Relaxed surfaces of Gd3NHO5K3 (C2/m)

Miller indices refer to the conventional cell with roughly a = 18.5 Å, b = 10.7 Å, c = 13.2 Å, beta = 108.2°. A slab's termination, or an adsorbate's site, needn't be the most stable one. Unless it was free, the lattice is the bulk crystal's, which may come from another functional.

A (111) slab (36 Gd, 12 H, 36 K, 12 N and 60 O atoms), relaxed in r2SCAN with the first 57 atoms held:
156
Lattice="10.6584 0 0 1.7611 16.8586 0 0 0 29.2541" pbc="T T F"
H 7.065 11.203 12.17
K 1.747 12.31 12.324
K 5.036 12.309 12.526
K 9.109 12.287 12.533
O 5.337 0.677 12.925
O 8.837 0.694 12.938
O 7.064 14.43 12.876
O 3.502 14.48 12.931
O 10.661 14.463 12.917
Gd 5.3 16.008 12.928
Gd 8.852 15.979 12.9
O 1.775 0.727 12.979
Gd 1.748 16.037 12.955
K 3.803 2.848 13.33
K 10.388 2.871 13.323
K 7.092 2.847 13.531
H 1.774 3.954 13.685
N 1.757 4.938 13.943
Gd 3.547 6.566 14.049
O 5.324 5.008 14.052
O 8.844 5.01 14.052
Gd 7.085 6.561 14.083
Gd 10.622 6.566 14.05
O 1.753 8.105 14.068
O 5.314 8.105 14.099
O 8.856 8.106 14.099
K 3.542 10.21 14.621
K 10.608 10.225 14.634
K 7.086 10.195 14.717
O 1.753 12.375 15.182
O 5.275 12.376 15.202
O 8.868 12.384 15.221
Gd 3.512 13.934 15.225
Gd 7.074 13.916 15.185
Gd 10.637 13.953 15.225
O 5.31 15.461 15.223
O 8.844 15.463 15.194
O 1.742 15.483 15.258
H 0.355 2.309 15.508
H 3.05 2.421 15.5
K 5.371 0.74 15.789
K 8.78 0.75 15.804
K 1.782 0.504 15.926
N 3.565 2.835 16.275
N 10.6 2.832 16.276
O 7.081 2.921 16.331
Gd 1.753 4.485 16.354
Gd 5.336 4.486 16.353
Gd 8.828 4.485 16.356
O 7.083 6.05 16.378
N 3.564 6.138 16.433
N 10.598 6.136 16.434
K 1.723 8.466 16.783
K 5.384 8.22 16.905
K 8.793 8.231 16.919
H 11.114 6.55 17.209
H 3.151 6.662 17.201
K 5.442 16.793 7.789
K 12.27 16.827 7.76
O 1.762 1.678 8.382
O 5.249 1.772 8.412
O 8.934 1.776 8.415
H 5.325 8.951 8.397
H 8.84 8.951 8.401
Gd 7.09 3.251 8.529
Gd 3.551 3.358 8.581
Gd 10.631 3.365 8.587
O 1.762 4.747 8.568
O 5.332 4.711 8.603
O 8.848 4.714 8.606
H 8.85 12.933 8.662
H 5.338 12.955 8.662
K 3.461 6.96 8.826
K 10.709 6.962 8.827
K 7.084 6.831 8.866
N 5.287 9.022 9.427
N 8.875 9.017 9.431
N 8.908 12.236 9.417
N 5.248 12.252 9.411
O 1.754 9.135 9.483
Gd 3.47 10.698 9.648
Gd 7.081 10.728 9.568
Gd 10.692 10.696 9.652
O 1.75 12.172 9.721
K 10.665 14.342 10.091
K 3.448 14.324 10.152
K 7.113 14.333 10.196
Gd 5.345 1.128 10.621
Gd 8.839 1.133 10.627
O 1.751 16.503 10.575
O 5.289 16.497 10.566
O 8.86 16.482 10.64
Gd 1.764 1.193 10.678
O 3.54 2.748 10.692
O 7.088 2.72 10.675
O 10.645 2.752 10.696
K 1.762 4.995 11.21
K 5.33 4.957 11.269
K 8.838 4.961 11.267
O 3.521 7.077 11.726
O 10.645 7.073 11.729
O 7.083 7.061 11.766
Gd 5.299 8.543 11.751
Gd 8.866 8.543 11.752
Gd 1.753 8.559 11.78
O 3.52 10.176 11.79
O 10.644 10.173 11.795
N 7.083 10.252 11.808
O 3.525 10.37 17.431
O 10.613 10.378 17.441
O 7.076 10.37 17.474
Gd 1.745 11.968 17.519
Gd 5.294 11.951 17.518
Gd 8.847 11.965 17.536
O 3.517 13.466 17.487
O 7.062 13.454 17.469
O 10.637 13.46 17.488
K 1.743 15.558 18.038
K 8.805 15.521 18.082
K 5.33 15.581 18.072
O 8.829 0.774 18.529
O 1.737 0.846 18.604
O 5.331 0.821 18.618
O 5.33 3.968 18.591
Gd 7.063 2.429 18.657
Gd 10.611 2.409 18.664
Gd 3.556 2.462 18.711
O 8.835 3.964 18.703
N 1.727 4.095 18.718
K 7.037 6.15 19.179
K 10.56 6.176 19.49
O 1.736 8.373 19.491
K 3.645 6.091 19.566
O 5.307 8.38 19.568
O 8.84 8.377 19.585
Gd 3.519 9.786 19.567
Gd 7.072 9.812 19.619
Gd 10.623 9.794 19.576
O 1.745 11.358 19.725
O 5.28 11.371 19.733
O 8.857 11.366 19.745
H 1.724 4.078 19.751
K 10.701 13.393 20.547
K 3.516 13.539 20.527
K 6.948 13.463 20.521
Gd 8.886 0.166 20.663
Gd 1.757 0.302 20.749
O 1.783 15.633 20.654
O 5.268 15.694 20.695
Gd 5.269 0.332 20.785
O 3.513 1.754 20.828
O 7.169 1.755 20.823
O 10.533 1.767 20.861
N 8.818 15.528 20.896
K 8.81 3.488 21.645
H 8.761 14.968 21.759

A (10-1) slab (36 Gd, 12 H, 36 K, 12 N and 60 O atoms), relaxed in r2SCAN with the first 60 atoms held:
156
Lattice="10.6625 0 0 0 19.0273 0 0 0 27.6145" pbc="T T F"
K 5.331 3.068 11.669
K 0 12.834 11.714
K 1.702 3.307 11.76
K 8.961 3.307 11.76
K 3.535 12.842 11.789
K 7.128 12.842 11.789
H 3.913 4.918 11.894
H 6.75 4.918 11.894
O 0 1.254 12.625
O 3.539 1.266 12.582
O 7.123 1.266 12.582
O 1.772 10.815 12.582
O 5.331 10.814 12.612
O 8.89 10.815 12.582
Gd 0 9.283 12.783
Gd 3.538 9.289 12.812
Gd 7.125 9.289 12.812
Gd 1.778 18.756 12.825
Gd 5.331 18.767 12.799
Gd 8.885 18.756 12.825
O 1.761 7.746 12.998
O 8.901 7.746 12.998
O 0 17.208 13.02
O 3.582 17.232 12.996
O 7.08 17.232 12.996
N 5.331 7.689 13.112
H 5.331 6.696 13.343
K 2.02 15.132 13.61
K 8.643 15.132 13.61
K 0 5.684 13.764
K 5.331 15.172 13.85
K 3.312 5.725 14.004
K 7.351 5.725 14.004
H 0 14.16 14.272
N 0 13.168 14.503
O 1.749 3.625 14.618
O 5.331 3.649 14.594
O 8.913 3.625 14.618
O 3.57 13.11 14.616
O 7.093 13.11 14.616
Gd 0 2.09 14.815
Gd 3.554 2.1 14.79
Gd 7.109 2.1 14.79
Gd 1.793 11.568 14.802
Gd 5.331 11.573 14.832
Gd 8.869 11.568 14.802
O 1.792 0.563 15.032
O 5.331 0.575 14.99
O 8.871 0.563 15.032
O 0 10.043 15.002
O 3.559 10.042 15.032
O 7.104 10.042 15.032
H 1.418 15.939 15.721
H 9.244 15.939 15.721
K 1.797 8.015 15.825
K 8.866 8.015 15.825
K 5.331 8.022 15.9
K 3.629 17.55 15.855
K 7.033 17.55 15.855
K 0 17.788 15.945
K 0 7.716 7.734
H 5.331 6.84 7.79
K 1.919 17.426 7.758
K 8.743 17.426 7.758
N 5.331 6.077 8.473
O 3.491 15.686 8.606
O 7.171 15.686 8.606
O 0 15.783 8.553
O 1.684 6.02 8.674
O 8.979 6.02 8.674
Gd 3.541 4.555 8.873
Gd 7.122 4.555 8.873
Gd 1.791 14.127 8.932
Gd 8.871 14.127 8.932
Gd 5.331 14.218 8.888
Gd 0 4.487 9.016
O 1.777 3.037 9.104
O 8.886 3.037 9.104
O 5.331 3.125 9.097
O 0 12.75 9.077
O 3.566 12.79 9.129
O 7.097 12.79 9.129
H 3.538 8.532 9.473
H 7.124 8.532 9.473
K 3.576 1.089 9.697
K 7.087 1.089 9.697
K 5.331 10.699 9.702
K 0 1.071 9.799
K 1.748 10.627 9.761
K 8.914 10.627 9.761
O 0 8.5 10.502
N 3.51 8.622 10.502
N 7.153 8.622 10.502
O 1.774 18.024 10.522
O 8.889 18.024 10.522
O 5.331 18.056 10.6
Gd 5.331 7.041 10.662
Gd 3.583 16.555 10.734
Gd 7.079 16.555 10.734
Gd 1.756 6.965 10.774
Gd 8.907 6.965 10.774
Gd 0 16.505 10.781
N 3.525 5.328 11.048
N 7.138 5.328 11.048
O 1.773 14.955 10.971
O 5.331 14.985 10.959
O 8.889 14.955 10.971
O 0 5.34 11.074
O 5.331 15.517 16.541
O 3.558 5.902 16.644
O 7.105 5.902 16.644
N 1.807 15.529 16.567
N 8.856 15.529 16.567
O 0 5.872 16.656
Gd 5.331 4.351 16.833
Gd 3.576 13.892 16.84
Gd 7.087 13.892 16.84
Gd 1.748 4.302 16.881
Gd 8.915 4.302 16.881
O 0 2.801 17.014
Gd 0 13.816 16.952
O 3.558 2.833 17.092
O 7.105 2.833 17.092
N 1.822 12.235 17.112
N 8.841 12.235 17.112
O 5.331 12.356 17.113
K 5.331 0.758 17.816
K 1.755 0.74 17.917
K 8.907 0.74 17.917
K 0 10.158 17.913
K 3.583 10.23 17.854
K 7.08 10.23 17.854
H 1.793 12.325 18.141
H 8.87 12.325 18.141
O 1.765 8.066 18.485
O 5.331 8.106 18.537
O 8.897 8.066 18.485
O 0 17.732 18.517
O 3.555 17.819 18.51
O 7.108 17.819 18.51
Gd 5.331 16.37 18.599
Gd 0 6.639 18.727
Gd 3.54 6.729 18.682
Gd 7.123 6.729 18.682
Gd 1.79 16.302 18.742
Gd 8.872 16.302 18.742
O 3.648 14.837 18.94
O 7.015 14.837 18.94
O 1.84 5.17 19.009
O 8.823 5.17 19.009
O 5.331 5.074 19.061
N 0 14.78 19.141
H 0 14.017 19.825
K 3.412 3.431 19.856
K 7.251 3.431 19.856
K 5.331 13.14 19.881

A (111) slab (36 Gd, 12 H, 36 K, 12 N and 60 O atoms), relaxed in r2SCAN with the first 55 atoms held:
156
Lattice="10.6584 0 0 1.7611 16.8586 0 0 0 29.0654" pbc="T T F"
K 7.056 14.653 12.037
K 3.468 14.417 12.174
K 10.717 14.407 12.159
H 5.789 12.736 12.463
H 8.484 12.849 12.455
Gd 5.327 1.223 12.738
Gd 8.861 1.205 12.738
O 10.629 2.773 12.743
O 8.858 16.533 12.705
O 5.29 16.555 12.741
Gd 1.765 1.241 12.778
O 3.564 2.781 12.761
O 7.086 2.782 12.781
O 1.756 16.553 12.769
K 1.753 4.962 13.246
K 5.297 4.947 13.343
K 8.889 4.932 13.33
O 3.525 7.052 13.864
O 7.086 7.052 13.895
O 10.641 7.051 13.864
Gd 1.754 8.597 13.88
Gd 5.292 8.591 13.914
Gd 8.875 8.592 13.913
O 3.515 10.149 13.911
O 10.653 10.148 13.911
N 7.082 10.219 14.02
H 7.065 11.203 14.278
K 1.747 12.31 14.432
K 5.036 12.309 14.634
K 9.109 12.287 14.64
O 5.337 0.677 15.033
O 8.837 0.694 15.046
O 7.064 14.43 14.984
O 3.502 14.48 15.039
O 10.661 14.463 15.025
Gd 5.3 16.008 15.036
Gd 8.852 15.979 15.008
O 1.775 0.727 15.087
Gd 1.748 16.037 15.063
K 3.803 2.848 15.438
K 10.388 2.871 15.431
K 7.092 2.847 15.639
H 1.774 3.954 15.793
N 1.757 4.938 16.051
O 5.324 5.008 16.16
O 8.844 5.01 16.16
Gd 3.547 6.566 16.157
Gd 7.085 6.561 16.191
Gd 10.622 6.566 16.158
O 1.753 8.105 16.176
O 5.314 8.105 16.207
O 8.856 8.106 16.207
K 3.542 10.21 16.729
K 10.608 10.225 16.741
K 7.086 10.195 16.825
K 1.91 2.097 7.571
K 8.714 2.124 7.558
H 7.081 11.096 8.123
O 10.639 3.819 8.187
O 3.476 3.908 8.246
O 7.164 3.927 8.268
Gd 5.315 5.389 8.395
Gd 1.769 5.483 8.424
O 3.55 6.858 8.433
K 5.21 9.083 8.35
K 9.024 9.171 8.388
Gd 8.854 5.515 8.478
O 7.067 6.867 8.473
O 10.654 6.892 8.456
K 1.779 9.116 8.751
N 7.091 11.152 9.154
O 3.521 11.266 9.347
O 10.653 11.268 9.343
O 7.084 14.28 9.436
Gd 1.76 12.796 9.485
Gd 5.28 12.864 9.461
Gd 8.895 12.873 9.459
O 3.512 14.297 9.469
O 10.663 14.299 9.462
K 5.312 16.42 9.85
K 8.84 16.415 9.827
K 1.758 16.36 9.924
O 1.767 1.705 10.362
O 8.859 1.702 10.35
O 5.323 1.699 10.471
Gd 3.56 3.22 10.463
Gd 7.072 3.217 10.473
Gd 10.644 3.238 10.469
O 1.749 4.81 10.521
O 5.307 4.791 10.517
O 8.888 4.818 10.565
H 5.451 8.511 10.656
H 8.71 8.472 10.671
K 3.464 6.95 11.147
K 7.061 6.788 11.242
K 10.737 6.966 11.169
N 5.273 9.018 11.521
N 8.905 9.026 11.505
Gd 7.087 10.586 11.484
O 1.758 9.137 11.563
Gd 3.512 10.647 11.613
Gd 10.664 10.649 11.612
O 1.757 12.275 11.62
N 5.291 12.333 11.67
N 8.879 12.335 11.669
O 1.747 12.407 17.26
O 5.287 12.398 17.292
O 8.865 12.401 17.294
Gd 3.515 13.993 17.349
Gd 7.077 13.982 17.317
O 1.743 15.497 17.322
O 5.309 15.474 17.286
O 8.847 15.482 17.271
Gd 10.635 14.021 17.357
H 0.646 2.575 17.659
H 2.861 2.597 17.655
K 5.323 0.7 17.84
K 8.847 0.716 17.846
K 1.777 0.509 17.976
O 7.084 2.857 18.3
N 3.544 2.871 18.361
N 10.624 2.872 18.358
Gd 5.328 4.49 18.458
Gd 8.842 4.49 18.459
O 7.085 6.063 18.522
N 3.577 6.215 18.518
N 10.591 6.214 18.52
Gd 1.755 4.651 18.634
K 5.34 8.293 19.048
K 8.823 8.29 19.052
K 1.753 8.355 19.09
O 3.528 10.492 19.377
O 7.076 10.481 19.443
O 10.626 10.488 19.379
Gd 1.747 11.887 19.42
Gd 5.298 11.895 19.447
Gd 8.856 11.893 19.446
H 3.592 6.258 19.55
H 10.579 6.259 19.552
O 3.518 13.473 19.568
O 7.077 13.469 19.55
O 10.634 13.468 19.571
Gd 7.085 2.191 20.428
K 8.844 15.511 20.397
K 1.729 15.553 20.418
K 5.322 15.552 20.398
O 5.301 0.785 20.511
O 8.869 0.785 20.513
O 1.758 0.868 20.533
Gd 3.543 2.3 20.604
Gd 10.628 2.297 20.602
O 5.408 3.781 20.622
O 8.764 3.779 20.622
N 1.756 3.882 20.864
K 7.086 5.532 21.431
H 1.735 4.668 21.519

A (20-1) slab (36 Gd, 12 H, 36 K, 12 N and 60 O atoms), relaxed in r2SCAN with the first 78 atoms held:
156
Lattice="10.6625 0 0 -5.3313 13.5149 0 0 0 32.6516" pbc="T T F"
K 3.535 8.291 12.089
K 7.128 8.291 12.089
O -1.788 10.543 12.269
O 1.788 10.543 12.269
O 5.331 10.503 12.314
Gd -3.574 11.985 12.808
Gd 0 11.985 12.808
Gd 3.574 11.985 12.808
O -1.788 13.428 13.347
O 1.788 13.428 13.347
O 5.331 13.468 13.302
K 1.797 2.165 13.527
K 8.866 2.165 13.527
K 5.331 2.138 13.597
O 0 4.347 13.702
O 3.559 4.333 13.729
O 7.104 4.333 13.729
Gd -1.793 5.8 14.209
Gd 1.793 5.8 14.209
Gd 5.331 5.791 14.237
O 3.57 7.261 14.735
O 7.093 7.261 14.735
N 0 7.364 14.66
K -2.02 9.519 14.744
K 2.02 9.519 14.744
H 0 8.354 14.899
K 5.331 9.447 14.977
O 0 11.639 15.149
O -3.582 11.671 15.139
O 3.582 11.671 15.139
Gd -1.778 13.11 15.671
Gd 1.778 13.11 15.671
Gd 5.331 13.131 15.652
O 1.792 1.077 16.144
O 8.871 1.077 16.144
K 0 3.098 16.138
O 5.331 1.048 16.177
K 3.629 3.27 16.326
K 7.033 3.27 16.326
N -1.815 5.392 16.598
N 1.815 5.392 16.598
O 5.331 5.492 16.568
H -1.418 9.292 16.993
H 1.418 9.292 16.993
Gd 0 6.971 17.081
Gd 3.586 6.971 17.081
Gd 7.076 6.971 17.081
H -1.418 4.649 17.169
H 1.418 4.649 17.169
O 5.331 8.449 17.593
N -1.815 8.55 17.564
N 1.815 8.55 17.564
K -3.629 10.671 17.836
K 3.629 10.671 17.836
K 0 10.844 18.024
O -1.792 12.864 18.017
O 1.792 12.864 18.017
O 5.331 12.893 17.985
Gd 1.778 0.831 18.491
Gd 5.331 0.811 18.509
Gd 8.885 0.831 18.491
O 0 2.303 19.012
O 3.582 2.27 19.023
O 7.08 2.27 19.023
K 5.331 4.494 19.185
H 0 5.587 19.262
K 2.02 4.422 19.417
K 8.643 4.422 19.417
O 3.57 6.68 19.427
O 7.093 6.68 19.427
N 0 6.578 19.502
Gd 5.331 8.151 19.924
Gd -1.793 8.142 19.953
Gd 1.793 8.142 19.953
O -3.559 9.609 20.433
O 3.559 9.609 20.433
O 0 9.595 20.459
K 5.331 11.803 20.565
K 9.302 0.673 6.791
H 3.389 1.432 7.261
H 6.679 1.547 7.301
N 7.284 2.184 7.837
N 3.55 2.218 7.894
H 3.566 5.483 8.085
H 7.056 5.524 8.114
O -0.032 2.195 8.183
Gd 5.334 3.424 8.536
Gd 1.724 3.442 8.64
Gd 8.918 3.524 8.687
O -0.006 5.049 9.103
N 3.55 5.133 9.056
N 7.112 5.165 9.08
K 1.699 7.247 9.106
K -1.707 7.266 9.114
K 5.321 7.315 9.211
O 0.001 9.415 9.627
O -3.545 9.398 9.666
O 3.539 9.41 9.655
Gd -1.778 10.736 10.077
Gd 1.773 10.749 10.077
Gd 5.334 10.724 10.103
K 3.422 0.734 10.252
K 7.188 0.841 10.418
K 0.004 0.905 10.535
O -3.588 12.221 10.542
O -0.003 12.244 10.546
O 3.581 12.244 10.525
N 5.363 3.124 10.845
O 1.774 3.211 10.866
O 8.894 3.226 10.89
H 5.101 2.2 11.18
Gd 3.544 4.731 11.335
Gd 0.004 4.704 11.375
Gd 7.104 4.729 11.358
O -1.768 6.14 11.933
O 1.771 6.143 11.926
O 5.324 6.154 11.958
K 0.001 8.246 12.01
K -1.806 11.859 20.596
K 1.81 11.869 20.604
O 1.769 0.474 20.832
O 8.888 0.487 20.836
O 5.339 0.452 20.855
Gd -0.006 1.917 21.326
Gd 3.565 1.871 21.324
Gd 7.105 1.894 21.343
O 5.321 3.4 21.827
O 1.802 3.38 21.86
O 8.873 3.424 21.874
K 3.562 5.684 22.065
K 7.157 5.727 22.101
K -0.081 5.751 22.215
O -1.785 7.934 22.294
O 5.336 7.871 22.284
O 1.781 7.876 22.441
Gd -3.508 9.411 22.646
Gd -0.013 9.458 22.646
Gd 3.511 9.418 22.653
O -1.768 10.804 23.06
O 1.766 10.796 23.054
N 5.323 10.702 23.46
O -0.007 1.63 23.619
O 3.571 1.595 23.63
O 7.104 1.636 23.634
K 0.011 12.941 23.601
K -3.486 12.983 23.583
K 3.493 13.038 23.601
Gd 1.784 3.092 24.029
Gd 5.324 3.122 24.013
Gd 8.883 3.23 24.061
H 5.323 11.196 24.359
O 0.077 4.428 24.534
O 3.556 4.546 24.517
O 7.038 4.47 24.471
K 1.607 6.367 25.026
K 5.53 6.435 24.957

A (001) slab (18 Gd, 6 H, 18 K, 6 N and 30 O atoms, net moment 0.4 μB), relaxed in r2SCAN with the first 30 atoms held:
78
Lattice="10.6584 0 0 5.325 9.2328 0 0 0 28.1078" pbc="T T F"
O 12.411 3.047 12.076
O 5.314 3.07 12.097
O 8.856 3.069 12.098
O 7.083 6.138 12.098
O 8.84 9.229 12.076
O 15.978 9.23 12.075
N 7.082 0.03 12.201
N 3.564 6.12 12.201
N 10.598 6.122 12.199
H 11.114 6.42 13.026
H 13.809 6.339 13.104
H 12.39 8.795 13.104
K 3.542 2.046 14.009
K 10.608 2.046 14.029
K 7.072 8.167 14.029
K 7.086 2.128 14.062
K 5.384 5.075 14.062
K 8.793 5.079 14.08
K 12.381 4.82 14.163
K 10.361 8.317 14.163
K 14.434 8.338 14.151
O 1.753 1.012 15.992
O 5.275 1.027 16.007
O 8.868 1.035 16.025
O 3.525 4.056 16.007
O 10.615 4.068 16.046
O 5.327 7.165 16.025
O 8.827 7.163 16.046
O 12.389 7.157 15.973
O 7.081 4.09 16.064
K 8.52 9.182 7.996
K 9.054 3.143 8.085
K 5.213 3.276 8.09
H 12.378 5.116 8.665
H 11.075 8.128 8.738
H 14.279 8.191 8.663
N 10.556 8.239 9.618
O 3.569 2.026 9.725
O 7.078 2.136 9.748
N 12.419 5.095 9.687
N 14.174 8.218 9.68
O 10.583 2.067 9.823
O 7.104 8.222 9.82
O 8.866 5.046 9.858
O 5.302 5.054 9.865
Gd 5.36 7.146 10.809
Gd 8.824 7.139 10.846
Gd 12.404 7.177 10.783
Gd 1.717 1.02 10.881
Gd 5.285 1.041 10.884
Gd 8.871 1.049 10.881
Gd 3.543 4.062 10.929
Gd 10.621 4.06 10.931
Gd 7.089 4.114 10.95
Gd 7.063 -0.001 17.115
Gd 5.296 3.039 17.137
Gd 8.849 3.047 17.123
Gd 3.539 6.134 17.138
Gd 10.607 6.155 17.111
Gd 3.519 0.029 17.216
Gd 1.747 3.018 17.155
Gd 7.063 6.157 17.186
Gd 5.34 9.203 17.227
O 3.513 2.085 18.267
O 10.589 2.05 18.347
O 5.261 5.04 18.344
O 10.635 8.132 18.318
O 7.105 8.188 18.272
O 14.117 8.211 18.302
O 7.147 2.04 18.351
O 8.849 5.141 18.43
O 12.427 5.115 18.402
K 8.976 0.906 20.038
K 3.549 3.89 20.043
K 7.012 4.093 20.033
K 12.411 7.235 20.015
K 10.649 4.048 20.052
K 8.708 7.536 20.121

A (001) slab (18 Gd, 6 H, 18 K, 6 N and 30 O atoms, net moment 0.1 μB), relaxed in r2SCAN with the first 30 atoms held:
78
Lattice="10.6584 0 0 5.325 9.2328 0 0 0 28.1078" pbc="T T F"
O 12.411 3.047 12.076
O 5.314 3.07 12.097
O 8.856 3.069 12.098
O 7.083 6.138 12.098
O 8.84 9.229 12.076
O 15.978 9.23 12.075
N 7.082 0.03 12.201
N 3.564 6.12 12.201
N 10.598 6.122 12.199
H 11.114 6.42 13.026
H 13.809 6.339 13.104
H 12.39 8.795 13.104
K 3.542 2.046 14.009
K 10.608 2.046 14.029
K 7.072 8.167 14.029
K 7.086 2.128 14.062
K 5.384 5.075 14.062
K 8.793 5.079 14.08
K 12.381 4.82 14.163
K 10.361 8.317 14.163
K 14.434 8.338 14.151
O 1.753 1.012 15.992
O 5.275 1.027 16.007
O 8.868 1.035 16.025
O 3.525 4.056 16.007
O 10.615 4.068 16.046
O 5.327 7.165 16.025
O 8.827 7.163 16.046
O 12.389 7.157 15.973
O 7.081 4.09 16.064
K 8.528 9.172 7.995
K 9.044 3.133 8.085
K 5.203 3.281 8.091
H 12.33 5.192 8.67
H 14.249 8.117 8.663
H 11.131 8.232 8.769
N 10.555 8.233 9.62
O 3.568 2.026 9.728
O 7.074 2.134 9.749
N 12.424 5.097 9.684
N 14.164 8.221 9.676
O 10.58 2.066 9.826
O 7.107 8.222 9.821
O 8.867 5.042 9.856
O 5.301 5.058 9.865
Gd 5.363 7.148 10.811
Gd 8.83 7.139 10.842
Gd 12.404 7.177 10.797
Gd 1.718 1.019 10.879
Gd 5.282 1.046 10.892
Gd 8.868 1.046 10.879
Gd 3.54 4.066 10.927
Gd 10.62 4.058 10.929
Gd 7.089 4.116 10.952
Gd 5.296 3.038 17.134
Gd 8.848 3.046 17.121
Gd 3.54 6.134 17.137
Gd 10.608 6.155 17.11
Gd 12.388 9.232 17.113
Gd 3.519 0.029 17.215
Gd 1.748 3.018 17.153
Gd 7.062 6.156 17.186
Gd 5.339 9.203 17.228
O 7.146 2.039 18.346
O 3.512 2.086 18.267
O 10.588 2.051 18.35
O 5.262 5.04 18.342
O 10.634 8.131 18.318
O 7.106 8.188 18.273
O 14.117 8.211 18.298
O 8.85 5.142 18.438
O 12.425 5.114 18.404
K 8.964 0.901 20.04
K 3.555 3.894 20.042
K 10.651 4.043 20.044
K 7.003 4.08 20.032
K 12.418 7.241 20.016
K 8.71 7.525 20.112
